Relaxed surfaces of Mg2AgGaS4 (Pmn21)

Miller indices refer to the conventional cell with roughly a = 8.1 Å, b = 6.8 Å, c = 6.5 Å. A slab's termination, or an adsorbate's site, needn't be the most stable one. Unless it was free, the lattice is the bulk crystal's, which may come from another functional.

A (110) slab (4 Ag, 4 Ga, 8 Mg and 16 S atoms), relaxed in r2SCAN:
32
Lattice="6.4905 0 0 0 10.5401 0 0 0 23.8791" pbc="T T F"
S 0.661 2.573 7.194
S 4.099 10.335 7.648
Ag 2.982 1.994 7.738
Mg 6.305 0.555 8.092
S 0.771 6.042 8.475
Ga 0.088 3.92 8.885
Mg 3.094 5.947 8.931
S 4.253 3.871 8.995
S 1.028 9.686 9.624
Ga 3.319 9.778 9.664
Mg 0.041 7.549 10.245
S 4.085 7.679 10.229
S 0.852 3.154 10.939
Mg 3.306 2.934 11.055
S 3.981 0.615 11.386
Ag 0.049 0.748 11.389
Ag 3.294 6.694 12.49
S 0.735 6.828 12.493
Mg 0.06 4.508 12.824
S 4.097 4.289 12.941
Mg 3.286 10.433 13.634
S 0.84 10.303 13.651
Ga 0.074 8.204 14.215
S 4.274 8.297 14.255
Mg 6.34 1.495 14.948
S 1.008 3.572 14.884
Ga 3.333 3.523 14.994
S 4.016 1.401 15.404
Mg 3.06 6.888 15.787
Ag 6.227 5.449 16.141
S 0.853 7.648 16.232
S 3.906 4.869 16.685

A (110) slab with CO added as an adsorbate (4 Ag, 1 C, 4 Ga, 8 Mg, 1 O and 16 S atoms), relaxed in r2SCAN with the first 16 atoms held:
34
Lattice="6.4905 0 0 0 10.5401 0 0 0 23.8791" pbc="T T F"
S 0.661 2.573 5.944
S 4.099 10.335 6.398
Ag 2.982 1.994 6.488
Mg 6.305 0.555 6.842
S 0.771 6.042 7.225
Ga 0.088 3.92 7.635
S 4.253 3.871 7.745
Mg 3.094 5.947 7.681
S 1.028 9.686 8.374
Ga 3.319 9.778 8.414
Mg 0.041 7.549 8.995
S 4.085 7.679 8.979
S 0.852 3.154 9.689
Mg 3.306 2.934 9.805
S 3.981 0.615 10.136
Ag 0.049 0.748 10.139
Ag 3.293 6.71 11.244
S 0.73 6.813 11.249
Mg 0.054 4.482 11.583
S 4.088 4.297 11.691
S 0.838 10.32 12.397
Mg 3.29 10.448 12.383
Ga 0.081 8.222 12.946
S 4.279 8.312 13.005
S 1.012 3.546 13.638
Ga 3.341 3.526 13.744
Mg 6.418 1.411 13.915
S 4.024 1.406 14.165
Mg 3.044 6.879 14.492
Ag 6.258 5.434 14.866
S 0.852 7.666 14.977
S 3.919 4.89 15.426
C 0.846 0.736 15.961
O 1.301 0.473 16.95
